Relaxed structures from a DFT study of these cases:
- bis(ethylcyclopentadienyl)ruthenium adsorbed on a full inhibitor layer of acetylacetone (enol) (bound by Hacac → C5H7O2* + ½ H2; 2.7 per nm²) on bare W(110)
- the reaction Ru(EtCp)2 → C14H17Ru* + H* (by C-H scission; Ru(EtCp)2 = bis(ethylcyclopentadienyl)ruthenium) at a full inhibitor layer of acetylacetone (enol) (bound by Hacac → C5H7O2* + ½ H2; 2.7 per nm²) on bare W(110)
- the reaction Ru(EtCp)2 → Ru(EtCp)* + EtCp* (Ru(EtCp)2 = bis(ethylcyclopentadienyl)ruthenium) at a full inhibitor layer of acetylacetone (enol) (bound by Hacac → C5H7O2* + ½ H2; 2.7 per nm²) on bare W(110)
- the reaction [C5H7O2]* + Ru(EtCp)2 → EtCp* + [C5H7O2]Ru(EtCp)* (Ru(EtCp)2 = bis(ethylcyclopentadienyl)ruthenium) at a full inhibitor layer of acetylacetone (enol) (bound by Hacac → C5H7O2* + ½ H2; 2.7 per nm²) on bare W(110)
- bis(ethylcyclopentadienyl)ruthenium adsorbed on a full inhibitor layer of acetylacetone (enol) (bound by Hacac → C5H7O2* + ½ H2; 2.7 per nm²), less one molecule per cell, on bare W(110)
- the reaction Ru(EtCp)2 → C14H17Ru* + H* (by C-H scission; Ru(EtCp)2 = bis(ethylcyclopentadienyl)ruthenium) at a full inhibitor layer of acetylacetone (enol) (bound by Hacac → C5H7O2* + ½ H2; 2.7 per nm²), less one molecule per cell, on bare W(110)

They can include metastable forms and reference structures, such as a clean host or a free molecule. Learned potentials proposed many of the starting structures, and made any amorphous part.

A slab (C29H39O6RuW84), relaxed in r2SCAN+rVV10 with the first 42 atoms held:
159
Lattice="12.9382 0 0 -5.9863 11.47 0 0 0 27.5" pbc="T T F"
W 3.862 0.273 6
W 11.586 0.819 6
W 6.373 1.365 6
W 1.159 1.912 6
W 8.883 2.458 6
W 3.669 3.004 6
W -1.545 3.55 6
W 6.179 4.096 6
W 0.965 4.643 6
W 8.69 5.189 6
W 3.476 5.735 6
W -1.738 6.281 6
W 5.986 6.827 6
W 0.772 7.374 6
W 8.497 7.92 6
W 3.283 8.466 6
W -1.931 9.012 6
W 5.793 9.558 6
W 0.579 10.104 6
W -4.635 10.651 6
W 3.09 11.197 6
W 0 0 8.235
W 7.724 0.546 8.235
W 2.51 1.092 8.235
W 10.235 1.639 8.235
W 5.021 2.185 8.235
W -0.193 2.731 8.235
W 7.531 3.277 8.235
W 2.317 3.823 8.235
W 10.042 4.37 8.235
W 4.828 4.916 8.235
W -0.386 5.462 8.235
W 7.338 6.008 8.235
W 2.124 6.554 8.235
W -3.09 7.101 8.235
W 4.635 7.647 8.235
W -0.579 8.193 8.235
W 7.145 8.739 8.235
W 1.931 9.285 8.235
W -3.283 9.832 8.235
W 4.441 10.378 8.235
W -0.772 10.924 8.235
W 8.668 5.2 10.427
W -1.918 9.002 10.449
W 0.598 10.119 10.445
W 3.846 0.275 10.462
W 11.582 0.829 10.476
W 6.378 1.35 10.507
W 1.148 1.874 10.488
W 8.868 2.465 10.464
W 3.671 3.008 10.46
W -1.544 3.529 10.505
W 6.168 4.082 10.478
W 0.96 4.641 10.458
W 3.482 5.736 10.482
W -1.755 6.266 10.45
W 5.993 6.812 10.457
W 0.77 7.372 10.457
W 8.507 7.935 10.493
W 3.279 8.444 10.487
W 5.772 9.566 10.471
W -4.642 10.63 10.53
W 3.098 11.191 10.491
W -0.585 8.103 12.541
W 2.564 1.087 12.628
W 7.535 3.302 12.616
W 2.313 3.784 12.574
W 9.981 4.4 12.62
W 7.312 5.984 12.596
W 4.405 10.33 12.626
W 7.815 0.583 12.72
W 4.985 2.135 12.738
W -0.107 2.782 12.706
W 4.851 4.947 12.738
W -0.379 5.448 12.657
W 2.092 6.52 12.679
W -3.132 7.103 12.661
W 4.646 7.646 12.726
W 7.073 8.719 12.675
W 1.904 9.24 12.75
W -3.13 9.8 12.706
W -0.782 10.865 12.658
W 10.205 1.625 12.75
W 6.899 11.406 12.828
O 1.05 10.696 14.098
O 12.02 1.571 14.156
O 7.237 1.948 14.206
O -3.493 11.204 14.233
O -0.41 4.231 14.349
O -3.479 8.474 14.312
C 2.893 5.044 14.372
C 10.301 3.23 14.562
C -1.781 4.439 14.609
Ru 3.287 8.236 14.602
C 8.081 8.519 14.648
H 2.332 4.094 14.656
C -0.233 10.765 14.723
C -4.839 11.184 14.695
C 5.236 0.646 14.752
C 10.753 1.837 14.814
C 5.907 1.953 14.763
C 7.481 9.849 14.75
H 4.826 4.125 14.988
C 4.265 5.052 14.953
C 2.245 6.277 15.012
H 9.38 3.377 15.125
H 4.57 10.432 15.116
H 1.168 6.271 15.164
H 4.28 0.677 15.268
H 8.051 6.49 15.317
H -0.216 8.726 15.33
H 6.587 9.845 15.358
H -1.496 6.336 15.588
H 1.253 1.608 15.716
C 7.713 7.474 15.663
C -0.522 9.702 15.729
C -1.966 5.367 15.78
H 6.633 7.426 15.783
C 1.062 0.555 15.94
H -1.597 9.667 15.914
C 4.117 9.796 15.894
H 6.408 3.653 15.993
H 9.914 5.537 15.974
C 4.3 5.966 16.021
H 2.128 10.827 16.02
C 5.979 2.652 16.096
C 10.675 1.428 16.248
C 3.072 6.651 16.162
H 11 0.41 16.437
H 0.09 0.469 16.417
C 2.915 10.306 16.54
H 9.64 1.508 16.58
H 4.997 2.729 16.566
H 8.185 7.679 16.635
H 1.82 0.202 16.65
H -1.511 4.927 16.677
H 5.115 6.044 16.732
H 0.008 9.858 16.676
H 6.632 2.077 16.76
H 11.285 2.111 16.853
H 5.957 8.928 16.916
C 4.972 9.354 16.997
H 1.663 7.744 17.345
H 1.074 5.282 17.442
C 2.435 6.983 17.483
H 6.603 0.129 17.763
C 3.018 10.13 17.903
C 1.82 5.726 18.106
H 3.178 7.41 18.156
C 4.303 9.55 18.174
H 2.587 4.971 18.295
H 7.806 1.094 18.615
C 7.162 0.216 18.696
C 2.005 10.436 18.961
H 1.332 5.96 19.055
H 1.331 9.575 19.085
H 4.657 9.273 19.16
H 6.441 0.394 19.497
H 2.522 10.538 19.921

A slab (C29H39O6RuW84), relaxed in r2SCAN+rVV10 with the first 42 atoms held:
159
Lattice="12.9382 0 0 -5.9863 11.47 0 0 0 27.5" pbc="T T F"
W 3.862 0.273 6
W 11.586 0.819 6
W 6.373 1.365 6
W 1.159 1.912 6
W 8.883 2.458 6
W 3.669 3.004 6
W -1.545 3.55 6
W 6.179 4.096 6
W 0.965 4.643 6
W 8.69 5.189 6
W 3.476 5.735 6
W -1.738 6.281 6
W 5.986 6.827 6
W 0.772 7.374 6
W 8.497 7.92 6
W 3.283 8.466 6
W -1.931 9.012 6
W 5.793 9.558 6
W 0.579 10.104 6
W -4.635 10.651 6
W 3.09 11.197 6
W 0 0 8.235
W 7.724 0.546 8.235
W 2.51 1.092 8.235
W 10.235 1.639 8.235
W 5.021 2.185 8.235
W -0.193 2.731 8.235
W 7.531 3.277 8.235
W 2.317 3.823 8.235
W 10.042 4.37 8.235
W 4.828 4.916 8.235
W -0.386 5.462 8.235
W 7.338 6.008 8.235
W 2.124 6.554 8.235
W -3.09 7.101 8.235
W 4.635 7.647 8.235
W -0.579 8.193 8.235
W 7.145 8.739 8.235
W 1.931 9.285 8.235
W -3.283 9.832 8.235
W 4.441 10.378 8.235
W -0.772 10.924 8.235
W 8.668 5.201 10.426
W -1.755 6.266 10.449
W -1.919 9.001 10.449
W 0.597 10.117 10.442
W 3.845 0.275 10.461
W 11.581 0.829 10.477
W 6.377 1.349 10.508
W 1.148 1.874 10.488
W 8.869 2.466 10.463
W 3.672 3.008 10.461
W -1.543 3.529 10.506
W 6.168 4.08 10.478
W 0.961 4.641 10.459
W 3.482 5.737 10.482
W 5.993 6.812 10.456
W 0.77 7.37 10.458
W 8.506 7.935 10.493
W 3.279 8.444 10.487
W 5.772 9.567 10.472
W -4.643 10.629 10.53
W 3.098 11.193 10.491
W -0.587 8.098 12.541
W 2.563 1.086 12.624
W 7.534 3.306 12.613
W 2.315 3.787 12.575
W 9.983 4.402 12.619
W 7.312 5.984 12.595
W 4.406 10.334 12.628
W 7.81 0.586 12.717
W 4.984 2.133 12.745
W -0.104 2.781 12.704
W 4.851 4.948 12.742
W -0.379 5.448 12.661
W 2.095 6.52 12.682
W -3.134 7.104 12.662
W 4.648 7.647 12.726
W 7.074 8.717 12.676
W 1.902 9.241 12.742
W -3.137 9.8 12.708
W -0.784 10.857 12.657
W 10.201 1.63 12.755
W 6.898 11.406 12.832
O 1.032 10.696 14.079
O 12.019 1.575 14.152
O 7.214 1.946 14.197
O -3.508 11.201 14.23
O -3.483 8.47 14.315
O -0.395 4.23 14.352
C 2.903 5.042 14.381
C 10.309 3.244 14.558
C -1.765 4.448 14.606
Ru 3.296 8.248 14.593
C 5.213 0.64 14.727
H 2.336 4.096 14.663
C 8.078 8.515 14.655
C -0.248 10.759 14.717
C -4.851 11.178 14.701
C 10.756 1.85 14.818
C 5.889 1.945 14.769
C 7.476 9.84 14.762
H 4.818 4.097 15.016
C 4.281 5.037 14.956
C 2.267 6.282 15.019
H 9.39 3.397 15.124
H 4.618 10.442 15.078
H 4.258 0.668 15.248
H 1.192 6.278 15.182
H 8.01 6.481 15.324
H -0.156 8.752 15.414
H 6.583 9.831 15.37
H -1.461 6.341 15.585
H 1.236 1.603 15.722
C 7.703 7.476 15.673
C -1.95 5.38 15.774
H 6.624 7.457 15.808
C -0.5 9.732 15.767
C 1.055 0.548 15.947
C 4.109 9.838 15.853
H 2.163 10.964 15.868
H 9.93 5.57 15.952
C 4.328 5.963 16.016
H -1.573 9.666 15.952
C 5.972 2.595 16.125
H 6.423 3.589 16.061
C 3.111 6.659 16.157
C 10.704 1.463 16.259
H 0.088 0.454 16.431
C 2.912 10.435 16.432
H 11.004 0.438 16.454
H 9.683 1.583 16.62
H 4.99 2.678 16.592
H 8.193 7.671 16.637
H 1.822 0.201 16.65
H -1.515 4.935 16.677
H 5.146 6.035 16.725
H 0.022 9.96 16.704
H 6.608 1.978 16.773
H 11.353 2.136 16.834
H 5.879 8.96 16.989
C 4.912 9.438 17.015
H 1.786 7.865 17.327
H 1.027 5.453 17.491
C 2.505 7.055 17.474
C 2.967 10.354 17.801
C 1.812 5.86 18.134
H 3.28 7.449 18.13
C 4.218 9.736 18.155
H 1.194 11.44 18.24
H 2.526 5.058 18.333
C 1.953 10.861 18.776
H 0.69 9.096 18.951
H 1.354 6.153 19.082
H 4.539 9.512 19.165
H 8.426 0.088 19.469
C 1.273 9.759 19.594
H 2.012 9.146 20.113
H 0.599 10.183 20.342

A slab (C29H39O6RuW84), relaxed in r2SCAN+rVV10 with the first 42 atoms held:
159
Lattice="12.9382 0 0 -5.9863 11.47 0 0 0 27.5" pbc="T T F"
W 3.862 0.273 6
W 11.586 0.819 6
W 6.373 1.365 6
W 1.159 1.912 6
W 8.883 2.458 6
W 3.669 3.004 6
W -1.545 3.55 6
W 6.179 4.096 6
W 0.965 4.643 6
W 8.69 5.189 6
W 3.476 5.735 6
W -1.738 6.281 6
W 5.986 6.827 6
W 0.772 7.374 6
W 8.497 7.92 6
W 3.283 8.466 6
W -1.931 9.012 6
W 5.793 9.558 6
W 0.579 10.104 6
W -4.635 10.651 6
W 3.09 11.197 6
W 0 0 8.235
W 7.724 0.546 8.235
W 2.51 1.092 8.235
W 10.235 1.639 8.235
W 5.021 2.185 8.235
W -0.193 2.731 8.235
W 7.531 3.277 8.235
W 2.317 3.823 8.235
W 10.042 4.37 8.235
W 4.828 4.916 8.235
W -0.386 5.462 8.235
W 7.338 6.008 8.235
W 2.124 6.554 8.235
W -3.09 7.101 8.235
W 4.635 7.647 8.235
W -0.579 8.193 8.235
W 7.145 8.739 8.235
W 1.931 9.285 8.235
W -3.283 9.832 8.235
W 4.441 10.378 8.235
W -0.772 10.924 8.235
W 8.665 5.196 10.431
W -1.759 6.268 10.445
W 0.765 7.372 10.448
W -1.92 9.003 10.444
W 0.599 10.118 10.433
W 3.842 0.278 10.457
W 11.576 0.821 10.494
W 6.38 1.354 10.493
W 1.146 1.877 10.486
W 8.867 2.467 10.468
W 3.668 3.008 10.466
W -1.541 3.533 10.501
W 6.17 4.087 10.477
W 0.963 4.652 10.46
W 3.481 5.734 10.491
W 5.997 6.819 10.455
W 8.505 7.937 10.494
W 3.283 8.453 10.491
W 5.773 9.568 10.479
W -4.644 10.632 10.524
W 3.104 11.194 10.49
W -0.589 8.096 12.53
W 2.562 1.062 12.638
W 7.529 3.287 12.644
W 2.32 3.791 12.642
W 9.99 4.404 12.621
W 7.318 5.985 12.601
W -0.761 10.859 12.649
W 7.804 0.597 12.688
W 5.038 2.133 12.711
W -0.105 2.783 12.683
W 4.872 4.977 12.695
W -0.386 5.446 12.656
W 2.09 6.557 12.689
W -3.133 7.104 12.66
W 4.665 7.654 12.739
W 7.086 8.729 12.691
W 1.873 9.242 12.71
W -3.124 9.808 12.694
W 4.391 10.321 12.683
W 10.21 1.625 12.753
W 6.936 11.423 12.814
H 3.318 2.447 13.718
O 1.022 10.691 14.036
O 12.078 1.578 14.156
O 7.421 1.941 14.296
O -0.373 4.238 14.347
C 2.926 4.949 14.292
O -3.45 8.488 14.303
O -3.366 11.189 14.268
C 10.343 3.237 14.546
C -1.741 4.45 14.594
Ru 3.308 8.25 14.607
C 5.314 0.722 14.727
C 8.114 8.556 14.656
C 7.54 9.91 14.724
C -0.233 10.811 14.711
H 4.616 10.827 14.718
C -4.723 11.225 14.667
C 10.82 1.855 14.816
C 6.064 1.983 14.752
H 4.916 4.097 14.836
C 2.233 6.099 14.943
C 4.201 4.903 14.98
H 9.426 3.373 15.119
H 1.152 6.103 15.056
H 4.37 0.808 15.257
H 8.207 6.581 15.425
H -0.226 8.803 15.406
H 6.673 9.953 15.369
C 4.004 10.12 15.351
H -1.455 6.337 15.594
H 1.392 1.658 15.678
C 7.784 7.546 15.722
H 2.231 11.465 15.693
C -1.935 5.37 15.77
H 6.712 7.393 15.818
C -0.505 9.8 15.769
C 1.168 0.611 15.904
H 6.511 3.69 16.001
H 9.944 5.547 15.951
C 4.24 5.81 16.04
H -1.575 9.791 15.983
C 6.069 2.692 16.086
C 3.028 6.544 16.077
C 2.913 10.738 16.098
H 5.625 8.772 16.204
C 10.822 1.505 16.272
H 0.186 0.556 16.36
C 4.722 9.33 16.357
H 11.098 0.475 16.486
H 5.069 2.78 16.51
H 1.903 0.243 16.63
H 9.828 1.678 16.683
H -1.498 4.918 16.669
H 8.208 7.832 16.694
H 0.054 10.001 16.69
H 6.69 2.11 16.779
H 11.526 2.17 16.788
H 5.034 5.889 16.773
H 1.657 7.829 17.127
H 0.823 5.435 17.285
C 2.339 6.998 17.339
C 2.983 10.375 17.424
C 4.113 9.52 17.586
C 1.565 5.839 17.975
H 3.078 7.378 18.043
H 1.283 11.453 18.094
H 2.245 5.027 18.241
H 4.436 9.071 18.517
C 2.072 10.826 18.519
H 1.049 6.167 18.88
H 1.568 9.959 18.968
H 9.27 1.02 19.21
C 8.791 0.128 19.618
H 3.585 10.985 20.072
H 8.105 0.439 20.408
